Relaxed structures from a DFT study of an adlayer of MoCp on Mo/N-terminated β-Mo2N(001)

They can include metastable forms and reference structures, such as a clean host or a free molecule. Learned potentials proposed many of the starting structures, and made any amorphous part.

A slab (C5H5Mo73N36), relaxed in rev-vdW-DF2 with the first 72 atoms held:
119
Lattice="12.0037 0 0 -3.0009 9.0027 0 0 0 30" pbc="T T F"
Mo 1.511 1.5 6
Mo 7.512 1.5 6
Mo -1.49 4.501 6
Mo 4.511 4.501 6
Mo 1.51 7.502 6
Mo 7.512 7.502 6
N 0.01 0 6.094
N 6.012 0 6.094
N 3.011 3.001 6.094
N 9.013 3.001 6.094
N 0.01 6.002 6.094
N 6.012 6.002 6.094
Mo 4.511 1.5 6.189
Mo 10.513 1.5 6.189
Mo 1.511 4.501 6.189
Mo 7.512 4.501 6.189
Mo -1.49 7.502 6.189
Mo 4.511 7.502 6.189
Mo 3.011 0 7.997
Mo 9.013 0 7.997
Mo 0.01 3.001 7.997
Mo 6.012 3.001 7.997
Mo 3.011 6.002 7.997
Mo 9.013 6.002 7.997
N 1.511 1.5 8.091
N 7.512 1.5 8.091
N -1.49 4.501 8.091
N 4.511 4.501 8.091
N 1.51 7.502 8.091
N 7.512 7.502 8.091
Mo 0.01 0 8.185
Mo 6.012 0 8.185
Mo 3.011 3.001 8.185
Mo 9.013 3.001 8.185
Mo 0.01 6.002 8.185
Mo 6.012 6.002 8.185
Mo 4.511 1.5 9.993
Mo 10.513 1.5 9.993
Mo 1.511 4.501 9.993
Mo 7.512 4.501 9.993
Mo -1.49 7.502 9.993
Mo 4.511 7.502 9.993
N 3.011 0 10.088
N 9.013 0 10.088
N 0.01 3.001 10.088
N 6.012 3.001 10.088
N 3.011 6.002 10.088
N 9.013 6.002 10.088
Mo 1.511 1.5 10.182
Mo 7.512 1.5 10.182
Mo -1.49 4.501 10.182
Mo 4.511 4.501 10.182
Mo 1.51 7.502 10.182
Mo 7.512 7.502 10.182
Mo 0.01 0 11.99
Mo 6.012 0 11.99
Mo 3.011 3.001 11.99
Mo 9.013 3.001 11.99
Mo 0.01 6.002 11.99
Mo 6.012 6.002 11.99
N 4.511 1.5 12.084
N 10.513 1.5 12.084
N 1.511 4.501 12.084
N 7.512 4.501 12.084
N -1.49 7.502 12.084
N 4.511 7.502 12.084
Mo 3.011 0 12.178
Mo 9.013 0 12.178
Mo 0.01 3.001 12.178
Mo 6.012 3.001 12.178
Mo 3.011 6.002 12.178
Mo 9.013 6.002 12.178
N 3.02 8.987 14.048
N -0.005 0.016 14.054
N 3.005 2.996 14.058
N 9.014 2.999 14.058
Mo 4.524 4.473 14.115
N 0 5.995 14.054
N 6.014 5.996 14.05
Mo 1.486 7.502 14.117
Mo 1.504 1.525 14.169
Mo 4.524 1.487 14.238
Mo 7.522 1.49 14.16
Mo 10.475 1.469 14.248
Mo -1.477 4.502 14.162
Mo -1.497 7.527 14.239
Mo 4.555 7.537 14.239
Mo 7.495 7.512 14.155
Mo 1.511 4.504 14.284
Mo 7.51 4.492 14.254
Mo 6.016 0.051 16.043
Mo 6.01 2.994 15.984
Mo 6.058 6.013 16.049
Mo 8.99 6.005 15.977
Mo -2.972 8.971 16.046
Mo 0.01 8.985 15.983
Mo 6.012 9.001 15.993
Mo 0.004 3.005 16.084
Mo 2.996 2.988 16.097
Mo 8.993 3.002 16.051
Mo 0.002 6 16.093
Mo 3.032 6.008 16.069
N 4.598 4.497 16.241
N 1.527 7.577 16.248
N 1.52 1.451 16.3
N 7.532 1.498 16.345
N 10.451 4.532 16.288
N 7.512 7.526 16.34
Mo 1.643 4.646 17.626
H -0.497 2.451 18.306
C 0.215 3.193 18.721
H -1.087 5.008 19.022
H 2.069 1.953 19.059
C 1.548 2.898 19.182
C -0.128 4.518 19.166
C 2.022 4.048 19.879
C 0.998 5.038 19.867
H 3.009 4.161 20.321
H 1.073 6.035 20.296

A slab (C5H5Mo73N36), relaxed in rev-vdW-DF2 with the first 72 atoms held:
119
Lattice="12.0037 0 0 -3.0009 9.0027 0 0 0 30" pbc="T T F"
Mo 1.511 1.5 6
Mo 7.512 1.5 6
Mo -1.49 4.501 6
Mo 4.511 4.501 6
Mo 1.51 7.502 6
Mo 7.512 7.502 6
N 0.01 0 6.094
N 6.012 0 6.094
N 3.011 3.001 6.094
N 9.013 3.001 6.094
N 0.01 6.002 6.094
N 6.012 6.002 6.094
Mo 4.511 1.5 6.189
Mo 10.513 1.5 6.189
Mo 1.511 4.501 6.189
Mo 7.512 4.501 6.189
Mo -1.49 7.502 6.189
Mo 4.511 7.502 6.189
Mo 3.011 0 7.997
Mo 9.013 0 7.997
Mo 0.01 3.001 7.997
Mo 6.012 3.001 7.997
Mo 3.011 6.002 7.997
Mo 9.013 6.002 7.997
N 1.511 1.5 8.091
N 7.512 1.5 8.091
N -1.49 4.501 8.091
N 4.511 4.501 8.091
N 1.51 7.502 8.091
N 7.512 7.502 8.091
Mo 0.01 0 8.185
Mo 6.012 0 8.185
Mo 3.011 3.001 8.185
Mo 9.013 3.001 8.185
Mo 0.01 6.002 8.185
Mo 6.012 6.002 8.185
Mo 4.511 1.5 9.993
Mo 10.513 1.5 9.993
Mo 1.511 4.501 9.993
Mo 7.512 4.501 9.993
Mo -1.49 7.502 9.993
Mo 4.511 7.502 9.993
N 3.011 0 10.088
N 9.013 0 10.088
N 0.01 3.001 10.088
N 6.012 3.001 10.088
N 3.011 6.002 10.088
N 9.013 6.002 10.088
Mo 1.511 1.5 10.182
Mo 7.512 1.5 10.182
Mo -1.49 4.501 10.182
Mo 4.511 4.501 10.182
Mo 1.51 7.502 10.182
Mo 7.512 7.502 10.182
Mo 0.01 0 11.99
Mo 6.012 0 11.99
Mo 3.011 3.001 11.99
Mo 9.013 3.001 11.99
Mo 0.01 6.002 11.99
Mo 6.012 6.002 11.99
N 4.511 1.5 12.084
N 10.513 1.5 12.084
N 1.511 4.501 12.084
N 7.512 4.501 12.084
N -1.49 7.502 12.084
N 4.511 7.502 12.084
Mo 3.011 0 12.178
Mo 9.013 0 12.178
Mo 0.01 3.001 12.178
Mo 6.012 3.001 12.178
Mo 3.011 6.002 12.178
Mo 9.013 6.002 12.178
Mo 7.511 1.501 13.924
N 6.011 0.002 14.081
N 3.008 3.006 14.06
N 9.014 2.998 14.081
Mo 4.479 4.537 14.128
N 0.01 6.002 14.069
N 6.012 6.002 14.053
Mo 7.543 7.468 14.13
N -2.988 8.998 14.06
Mo 1.511 1.5 14.168
Mo -1.495 4.496 14.172
Mo 1.516 7.507 14.172
Mo 4.493 1.471 14.261
Mo 10.532 1.53 14.261
Mo 1.52 4.509 14.27
Mo 7.546 4.523 14.264
Mo -1.5 7.495 14.27
Mo 4.478 7.48 14.265
N 7.518 1.496 15.913
Mo 3.008 0.002 15.993
Mo 0.013 2.998 15.993
Mo 6.004 3.003 16.046
Mo 3.011 6.004 16.004
Mo 6.012 6.002 16.045
Mo 9.015 5.999 16.003
Mo 6.023 8.998 16.045
Mo 11.979 0.019 16.053
Mo 3.044 2.982 16.053
Mo 9.075 3.061 16.115
Mo 0.01 6.002 16.063
Mo 2.948 8.946 16.116
N 1.511 1.5 16.331
N 4.494 4.524 16.323
N 7.533 7.476 16.324
N -1.454 4.521 16.389
N 1.475 7.483 16.39
Mo 7.496 1.514 17.86
H 5.474 0.387 19.838
C 6.414 0.932 19.849
C 6.565 2.355 19.816
H 5.76 3.083 19.779
C 7.717 0.356 19.927
C 8.668 1.409 19.936
C 7.963 2.646 19.865
H 8.412 3.635 19.856
H 4.942 8.296 19.939
H 9.748 1.292 19.953

A slab (C5H5Mo73N36), relaxed in rev-vdW-DF2 with the first 72 atoms held:
119
Lattice="12.0037 0 0 -3.0009 9.0027 0 0 0 30" pbc="T T F"
Mo 1.511 1.5 6
Mo 7.512 1.5 6
Mo -1.49 4.501 6
Mo 4.511 4.501 6
Mo 1.51 7.502 6
Mo 7.512 7.502 6
N 0.01 0 6.094
N 6.012 0 6.094
N 3.011 3.001 6.094
N 9.013 3.001 6.094
N 0.01 6.002 6.094
N 6.012 6.002 6.094
Mo 4.511 1.5 6.189
Mo 10.513 1.5 6.189
Mo 1.511 4.501 6.189
Mo 7.512 4.501 6.189
Mo -1.49 7.502 6.189
Mo 4.511 7.502 6.189
Mo 3.011 0 7.997
Mo 9.013 0 7.997
Mo 0.01 3.001 7.997
Mo 6.012 3.001 7.997
Mo 3.011 6.002 7.997
Mo 9.013 6.002 7.997
N 1.511 1.5 8.091
N 7.512 1.5 8.091
N -1.49 4.501 8.091
N 4.511 4.501 8.091
N 1.51 7.502 8.091
N 7.512 7.502 8.091
Mo 0.01 0 8.185
Mo 6.012 0 8.185
Mo 3.011 3.001 8.185
Mo 9.013 3.001 8.185
Mo 0.01 6.002 8.185
Mo 6.012 6.002 8.185
Mo 4.511 1.5 9.993
Mo 10.513 1.5 9.993
Mo 1.511 4.501 9.993
Mo 7.512 4.501 9.993
Mo -1.49 7.502 9.993
Mo 4.511 7.502 9.993
N 3.011 0 10.088
N 9.013 0 10.088
N 0.01 3.001 10.088
N 6.012 3.001 10.088
N 3.011 6.002 10.088
N 9.013 6.002 10.088
Mo 1.511 1.5 10.182
Mo 7.512 1.5 10.182
Mo -1.49 4.501 10.182
Mo 4.511 4.501 10.182
Mo 1.51 7.502 10.182
Mo 7.512 7.502 10.182
Mo 0.01 0 11.99
Mo 6.012 0 11.99
Mo 3.011 3.001 11.99
Mo 9.013 3.001 11.99
Mo 0.01 6.002 11.99
Mo 6.012 6.002 11.99
N 4.511 1.5 12.084
N 10.513 1.5 12.084
N 1.511 4.501 12.084
N 7.512 4.501 12.084
N -1.49 7.502 12.084
N 4.511 7.502 12.084
Mo 3.011 0 12.178
Mo 9.013 0 12.178
Mo 0.01 3.001 12.178
Mo 6.012 3.001 12.178
Mo 3.011 6.002 12.178
Mo 9.013 6.002 12.178
N 9.004 3.017 14.048
N 6.01 6.008 14.05
N 0.016 0.004 14.057
N 6.011 0.002 14.058
N 3.027 2.985 14.054
Mo -1.466 4.502 14.116
N 0.02 6.008 14.054
Mo 7.5 7.53 14.115
Mo 1.517 1.477 14.168
Mo 4.551 1.533 14.248
Mo 7.503 1.511 14.159
Mo 10.501 1.513 14.239
Mo 1.517 4.477 14.238
Mo 4.529 4.492 14.154
Mo 7.469 4.467 14.24
Mo 1.498 7.502 14.162
Mo -1.491 7.5 14.284
Mo 4.515 7.513 14.254
Mo 9.015 0.007 15.984
Mo 0.01 3.019 15.982
Mo 2.992 3.033 16.046
Mo 6.012 3.003 15.992
Mo 9.008 2.95 16.043
Mo 3.033 5.999 15.976
Mo 5.966 5.99 16.049
Mo 0.026 0.013 16.097
Mo 0.015 6.006 16.094
Mo 8.993 5.997 16.071
Mo 0.017 9 16.084
Mo 3.031 9.002 16.051
N 10.496 4.427 16.248
N 7.426 7.507 16.24
N 7.493 1.503 16.345
N 1.501 1.551 16.299
N 4.512 4.478 16.341
N 1.573 7.472 16.289
Mo -1.624 7.361 17.628
H 3.55 0.528 18.281
C -0.179 8.806 18.705
H 0.99 1.079 19.026
H 1.094 6.974 19.034
C 1.495 0.127 19.163
C 0.143 7.481 19.168
C -0.993 6.99 19.876
C -1.999 7.998 19.874
H -1.085 6.002 20.32
H 9.015 7.908 20.315

A slab (C5H5Mo73N36), relaxed in rev-vdW-DF2 with the first 72 atoms held:
119
Lattice="12.0037 0 0 -3.0009 9.0027 0 0 0 30" pbc="T T F"
Mo 1.511 1.5 6
Mo 7.512 1.5 6
Mo -1.49 4.501 6
Mo 4.511 4.501 6
Mo 1.51 7.502 6
Mo 7.512 7.502 6
N 0.01 0 6.094
N 6.012 0 6.094
N 3.011 3.001 6.094
N 9.013 3.001 6.094
N 0.01 6.002 6.094
N 6.012 6.002 6.094
Mo 4.511 1.5 6.189
Mo 10.513 1.5 6.189
Mo 1.511 4.501 6.189
Mo 7.512 4.501 6.189
Mo -1.49 7.502 6.189
Mo 4.511 7.502 6.189
Mo 3.011 0 7.997
Mo 9.013 0 7.997
Mo 0.01 3.001 7.997
Mo 6.012 3.001 7.997
Mo 3.011 6.002 7.997
Mo 9.013 6.002 7.997
N 1.511 1.5 8.091
N 7.512 1.5 8.091
N -1.49 4.501 8.091
N 4.511 4.501 8.091
N 1.51 7.502 8.091
N 7.512 7.502 8.091
Mo 0.01 0 8.185
Mo 6.012 0 8.185
Mo 3.011 3.001 8.185
Mo 9.013 3.001 8.185
Mo 0.01 6.002 8.185
Mo 6.012 6.002 8.185
Mo 4.511 1.5 9.993
Mo 10.513 1.5 9.993
Mo 1.511 4.501 9.993
Mo 7.512 4.501 9.993
Mo -1.49 7.502 9.993
Mo 4.511 7.502 9.993
N 3.011 0 10.088
N 9.013 0 10.088
N 0.01 3.001 10.088
N 6.012 3.001 10.088
N 3.011 6.002 10.088
N 9.013 6.002 10.088
Mo 1.511 1.5 10.182
Mo 7.512 1.5 10.182
Mo -1.49 4.501 10.182
Mo 4.511 4.501 10.182
Mo 1.51 7.502 10.182
Mo 7.512 7.502 10.182
Mo 0.01 0 11.99
Mo 6.012 0 11.99
Mo 3.011 3.001 11.99
Mo 9.013 3.001 11.99
Mo 0.01 6.002 11.99
Mo 6.012 6.002 11.99
N 4.511 1.5 12.084
N 10.513 1.5 12.084
N 1.511 4.501 12.084
N 7.512 4.501 12.084
N -1.49 7.502 12.084
N 4.511 7.502 12.084
Mo 3.011 0 12.178
Mo 9.013 0 12.178
Mo 0.01 3.001 12.178
Mo 6.012 3.001 12.178
Mo 3.011 6.002 12.178
Mo 9.013 6.002 12.178
N 6.014 5.996 14.05
N 3.02 8.987 14.048
N -0.005 0.016 14.054
N 3.006 2.996 14.057
N 9.014 2.999 14.057
Mo 4.524 4.473 14.114
N 0.001 5.996 14.054
Mo 1.487 7.502 14.117
Mo 1.504 1.524 14.167
Mo 4.524 1.487 14.239
Mo 7.521 1.49 14.16
Mo 10.473 1.468 14.248
Mo -1.477 4.502 14.162
Mo -1.498 7.526 14.239
Mo 4.556 7.537 14.24
Mo 7.495 7.512 14.155
Mo 1.511 4.504 14.284
Mo 7.509 4.491 14.254
Mo 6.016 0.051 16.044
Mo 6.01 2.994 15.984
Mo 6.058 6.013 16.049
Mo 8.991 6.004 15.977
Mo -2.972 8.97 16.046
Mo 0.009 8.985 15.983
Mo 6.012 9.001 15.993
Mo 0.002 3.004 16.084
Mo 2.995 2.989 16.097
Mo 8.992 3.002 16.051
Mo 0.006 5.998 16.094
Mo 3.03 6.005 16.07
N 4.598 4.497 16.24
N 1.528 7.577 16.249
N 1.52 1.45 16.298
N 7.532 1.498 16.345
N 10.451 4.533 16.288
N 7.511 7.526 16.341
Mo 1.644 4.642 17.63
H -0.532 2.467 18.28
C 0.196 3.193 18.699
H 2.028 1.918 19.02
H -1.078 5.025 19.034
C 1.522 2.869 19.16
C -0.126 4.517 19.167
C 2.014 3.998 19.877
C 1.007 5.006 19.88
H 3.002 4.087 20.321
H 1.098 5.992 20.328

A slab (C5H5Mo73N36), relaxed in rev-vdW-DF2 with the first 72 atoms held:
119
Lattice="12.0037 0 0 -3.0009 9.0027 0 0 0 30" pbc="T T F"
Mo 1.511 1.5 6
Mo 7.512 1.5 6
Mo -1.49 4.501 6
Mo 4.511 4.501 6
Mo 1.51 7.502 6
Mo 7.512 7.502 6
N 0.01 0 6.094
N 6.012 0 6.094
N 3.011 3.001 6.094
N 9.013 3.001 6.094
N 0.01 6.002 6.094
N 6.012 6.002 6.094
Mo 4.511 1.5 6.189
Mo 10.513 1.5 6.189
Mo 1.511 4.501 6.189
Mo 7.512 4.501 6.189
Mo -1.49 7.502 6.189
Mo 4.511 7.502 6.189
Mo 3.011 0 7.997
Mo 9.013 0 7.997
Mo 0.01 3.001 7.997
Mo 6.012 3.001 7.997
Mo 3.011 6.002 7.997
Mo 9.013 6.002 7.997
N 1.511 1.5 8.091
N 7.512 1.5 8.091
N -1.49 4.501 8.091
N 4.511 4.501 8.091
N 1.51 7.502 8.091
N 7.512 7.502 8.091
Mo 0.01 0 8.185
Mo 6.012 0 8.185
Mo 3.011 3.001 8.185
Mo 9.013 3.001 8.185
Mo 0.01 6.002 8.185
Mo 6.012 6.002 8.185
Mo 4.511 1.5 9.993
Mo 10.513 1.5 9.993
Mo 1.511 4.501 9.993
Mo 7.512 4.501 9.993
Mo -1.49 7.502 9.993
Mo 4.511 7.502 9.993
N 3.011 0 10.088
N 9.013 0 10.088
N 0.01 3.001 10.088
N 6.012 3.001 10.088
N 3.011 6.002 10.088
N 9.013 6.002 10.088
Mo 1.511 1.5 10.182
Mo 7.512 1.5 10.182
Mo -1.49 4.501 10.182
Mo 4.511 4.501 10.182
Mo 1.51 7.502 10.182
Mo 7.512 7.502 10.182
Mo 0.01 0 11.99
Mo 6.012 0 11.99
Mo 3.011 3.001 11.99
Mo 9.013 3.001 11.99
Mo 0.01 6.002 11.99
Mo 6.012 6.002 11.99
N 4.511 1.5 12.084
N 10.513 1.5 12.084
N 1.511 4.501 12.084
N 7.512 4.501 12.084
N -1.49 7.502 12.084
N 4.511 7.502 12.084
Mo 3.011 0 12.178
Mo 9.013 0 12.178
Mo 0.01 3.001 12.178
Mo 6.012 3.001 12.178
Mo 3.011 6.002 12.178
Mo 9.013 6.002 12.178
N 6.002 0.016 14.048
Mo 7.537 1.501 14.117
N 3.008 3.007 14.05
N 9.022 3.007 14.055
Mo 4.499 4.529 14.116
N 0.009 6.004 14.058
N 6.017 6.006 14.057
N -2.976 8.987 14.054
Mo 1.528 1.49 14.154
Mo 4.467 1.466 14.24
Mo 10.52 1.477 14.239
Mo 10.501 4.5 14.162
Mo -1.451 7.535 14.248
Mo 1.502 7.513 14.159
Mo 4.498 7.515 14.239
Mo 7.518 7.479 14.167
Mo 1.513 4.511 14.254
Mo 7.51 4.498 14.284
Mo -0.009 0.033 16.046
Mo 3.01 0.001 15.992
Mo 9.013 0.018 15.983
Mo 0.031 2.998 15.977
Mo 2.964 2.99 16.049
Mo 3.012 6.008 15.985
Mo 3.006 8.952 16.044
Mo 5.991 2.995 16.069
Mo 9.015 3.005 16.094
Mo 0.028 6.002 16.051
Mo 6.026 6.015 16.096
Mo 9.019 5.998 16.085
N 7.495 1.426 16.249
N 4.424 4.506 16.241
N 1.511 1.476 16.34
N -1.429 4.47 16.289
N 1.491 7.505 16.345
N 7.502 7.552 16.298
Mo 7.376 4.362 17.63
H 9.542 6.541 18.286
C 8.816 5.813 18.706
H 10.097 3.986 19.036
H 6.978 7.08 19.026
C 9.143 4.49 19.17
C 7.487 6.13 19.164
C 8.01 3.993 19.878
C 6.999 4.997 19.876
H 7.923 3.005 20.323
H 6.01 4.902 20.318

A slab (C10H10Mo74N36), relaxed in rev-vdW-DF2 with the first 72 atoms held:
130
Lattice="12.0037 0 0 -3.0009 9.0027 0 0 0 30" pbc="T T F"
Mo 1.511 1.5 6
Mo 7.512 1.5 6
Mo -1.49 4.501 6
Mo 4.511 4.501 6
Mo 1.51 7.502 6
Mo 7.512 7.502 6
N 0.01 0 6.094
N 6.012 0 6.094
N 3.011 3.001 6.094
N 9.013 3.001 6.094
N 0.01 6.002 6.094
N 6.012 6.002 6.094
Mo 4.511 1.5 6.189
Mo 10.513 1.5 6.189
Mo 1.511 4.501 6.189
Mo 7.512 4.501 6.189
Mo -1.49 7.502 6.189
Mo 4.511 7.502 6.189
Mo 3.011 0 7.997
Mo 9.013 0 7.997
Mo 0.01 3.001 7.997
Mo 6.012 3.001 7.997
Mo 3.011 6.002 7.997
Mo 9.013 6.002 7.997
N 1.511 1.5 8.091
N 7.512 1.5 8.091
N -1.49 4.501 8.091
N 4.511 4.501 8.091
N 1.51 7.502 8.091
N 7.512 7.502 8.091
Mo 0.01 0 8.185
Mo 6.012 0 8.185
Mo 3.011 3.001 8.185
Mo 9.013 3.001 8.185
Mo 0.01 6.002 8.185
Mo 6.012 6.002 8.185
Mo 4.511 1.5 9.993
Mo 10.513 1.5 9.993
Mo 1.511 4.501 9.993
Mo 7.512 4.501 9.993
Mo -1.49 7.502 9.993
Mo 4.511 7.502 9.993
N 3.011 0 10.088
N 9.013 0 10.088
N 0.01 3.001 10.088
N 6.012 3.001 10.088
N 3.011 6.002 10.088
N 9.013 6.002 10.088
Mo 1.511 1.5 10.182
Mo 7.512 1.5 10.182
Mo -1.49 4.501 10.182
Mo 4.511 4.501 10.182
Mo 1.51 7.502 10.182
Mo 7.512 7.502 10.182
Mo 0.01 0 11.99
Mo 6.012 0 11.99
Mo 3.011 3.001 11.99
Mo 9.013 3.001 11.99
Mo 0.01 6.002 11.99
Mo 6.012 6.002 11.99
N 4.511 1.5 12.084
N 10.513 1.5 12.084
N 1.511 4.501 12.084
N 7.512 4.501 12.084
N -1.49 7.502 12.084
N 4.511 7.502 12.084
Mo 3.011 0 12.178
Mo 9.013 0 12.178
Mo 0.01 3.001 12.178
Mo 6.012 3.001 12.178
Mo 3.011 6.002 12.178
Mo 9.013 6.002 12.178
N 0.002 0.004 14.046
N 6.004 0.004 14.046
N -0.001 5.999 14.045
N 6.001 5.999 14.045
N 3.006 2.998 14.053
N 9.008 2.998 14.053
Mo -1.468 4.479 14.1
Mo 4.534 4.479 14.1
Mo 1.469 7.51 14.125
Mo 7.471 7.51 14.125
Mo 1.52 1.517 14.168
Mo 4.484 1.465 14.222
Mo 7.521 1.517 14.168
Mo 10.486 1.465 14.222
Mo -1.458 7.557 14.219
Mo 4.544 7.557 14.219
Mo 1.51 4.497 14.268
Mo 7.512 4.497 14.268
Mo 0.021 0.022 16.033
Mo 6.023 0.022 16.033
Mo 0.009 8.992 15.992
Mo 6.011 8.992 15.992
Mo 0.006 3.019 16.071
Mo 2.961 2.982 16.092
Mo 6.007 3.019 16.071
Mo 8.962 2.982 16.092
Mo 0.073 6.016 16.087
Mo 3.023 6.005 16.076
Mo 6.075 6.016 16.087
Mo 9.025 6.005 16.076
N -1.46 4.53 16.195
N 4.542 4.53 16.195
N 1.532 1.453 16.323
N 7.534 1.453 16.323
N 1.526 7.595 16.279
N 7.528 7.595 16.279
Mo 1.661 4.651 17.662
Mo 7.663 4.651 17.662
H -0.579 2.513 18.233
H 5.423 2.513 18.233
C 0.15 3.231 18.67
C 6.152 3.231 18.67
H -1.105 5.088 18.914
H 4.897 5.088 18.915
H 1.942 1.925 19.084
H 7.944 1.925 19.084
C -0.17 4.565 19.112
C 5.832 4.565 19.112
C 1.448 2.887 19.193
C 7.45 2.887 19.193
C 1.925 4.014 19.926
C 7.927 4.014 19.925
C 0.936 5.038 19.878
C 6.938 5.038 19.878
H 1.022 6.026 20.326
H 7.024 6.026 20.326
H 2.89 4.084 20.422
H 8.893 4.085 20.422

A slab (C10H10Mo74N36), relaxed in rev-vdW-DF2 with the first 72 atoms held:
130
Lattice="12.0037 0 0 -3.0009 9.0027 0 0 0 30" pbc="T T F"
Mo 1.511 1.5 6
Mo 7.512 1.5 6
Mo -1.49 4.501 6
Mo 4.511 4.501 6
Mo 1.51 7.502 6
Mo 7.512 7.502 6
N 0.01 0 6.094
N 6.012 0 6.094
N 3.011 3.001 6.094
N 9.013 3.001 6.094
N 0.01 6.002 6.094
N 6.012 6.002 6.094
Mo 4.511 1.5 6.189
Mo 10.513 1.5 6.189
Mo 1.511 4.501 6.189
Mo 7.512 4.501 6.189
Mo -1.49 7.502 6.189
Mo 4.511 7.502 6.189
Mo 3.011 0 7.997
Mo 9.013 0 7.997
Mo 0.01 3.001 7.997
Mo 6.012 3.001 7.997
Mo 3.011 6.002 7.997
Mo 9.013 6.002 7.997
N 1.511 1.5 8.091
N 7.512 1.5 8.091
N -1.49 4.501 8.091
N 4.511 4.501 8.091
N 1.51 7.502 8.091
N 7.512 7.502 8.091
Mo 0.01 0 8.185
Mo 6.012 0 8.185
Mo 3.011 3.001 8.185
Mo 9.013 3.001 8.185
Mo 0.01 6.002 8.185
Mo 6.012 6.002 8.185
Mo 4.511 1.5 9.993
Mo 10.513 1.5 9.993
Mo 1.511 4.501 9.993
Mo 7.512 4.501 9.993
Mo -1.49 7.502 9.993
Mo 4.511 7.502 9.993
N 3.011 0 10.088
N 9.013 0 10.088
N 0.01 3.001 10.088
N 6.012 3.001 10.088
N 3.011 6.002 10.088
N 9.013 6.002 10.088
Mo 1.511 1.5 10.182
Mo 7.512 1.5 10.182
Mo -1.49 4.501 10.182
Mo 4.511 4.501 10.182
Mo 1.51 7.502 10.182
Mo 7.512 7.502 10.182
Mo 0.01 0 11.99
Mo 6.012 0 11.99
Mo 3.011 3.001 11.99
Mo 9.013 3.001 11.99
Mo 0.01 6.002 11.99
Mo 6.012 6.002 11.99
N 4.511 1.5 12.084
N 10.513 1.5 12.084
N 1.511 4.501 12.084
N 7.512 4.501 12.084
N -1.49 7.502 12.084
N 4.511 7.502 12.084
Mo 3.011 0 12.178
Mo 9.013 0 12.178
Mo 0.01 3.001 12.178
Mo 6.012 3.001 12.178
Mo 3.011 6.002 12.178
Mo 9.013 6.002 12.178
Mo 4.536 4.468 13.939
N 9.02 2.996 14.046
N 3.028 8.985 14.041
N 0.002 0.015 14.055
Mo 7.559 1.457 14.119
N 3.013 2.991 14.065
N 0.004 6.007 14.062
N 6.009 5.994 14.073
Mo 1.457 7.541 14.088
Mo 7.493 7.516 14.149
Mo 1.508 1.525 14.171
Mo 4.498 1.472 14.241
Mo 10.464 1.459 14.248
Mo -1.473 4.504 14.166
Mo 1.493 4.476 14.25
Mo -1.488 7.518 14.25
Mo 4.589 7.565 14.247
Mo 7.52 4.523 14.256
Mo 6.004 0.048 16.03
Mo 8.997 0.009 16.007
Mo 5.974 2.999 16.037
Mo 8.973 3.005 16.032
N 4.488 4.534 15.959
Mo 9.009 6.021 15.983
Mo -2.983 8.968 16.044
Mo -0.011 8.978 15.993
Mo 2.924 2.929 16.124
Mo 0.014 3.041 16.104
Mo 0.119 5.968 16.106
Mo 2.967 5.969 16.132
Mo 6.091 6.062 16.117
N 1.499 7.586 16.242
N 1.471 1.438 16.343
N 7.519 1.499 16.342
N 10.458 4.551 16.282
N 7.519 7.545 16.39
Mo 1.769 4.571 17.837
Mo 4.824 4.5 17.926
H -0.749 2.599 18.071
C 0.024 3.258 18.555
H 7.769 4.917 18.792
H -1.098 5.207 18.795
C -0.237 4.594 19.046
H 1.616 1.765 19.124
H 6.749 2.443 19.171
C 1.191 2.759 19.239
C 6.801 4.688 19.232
C 6.26 3.382 19.417
C 5.862 5.636 19.729
H 5.984 6.716 19.721
C 4.98 3.527 20.033
C 0.781 4.91 19.985
C 1.647 3.786 20.106
C 4.74 4.923 20.234
H 4.325 2.706 20.309
H 0.882 5.853 20.519
H 3.866 5.379 20.687
H 2.491 3.715 20.781
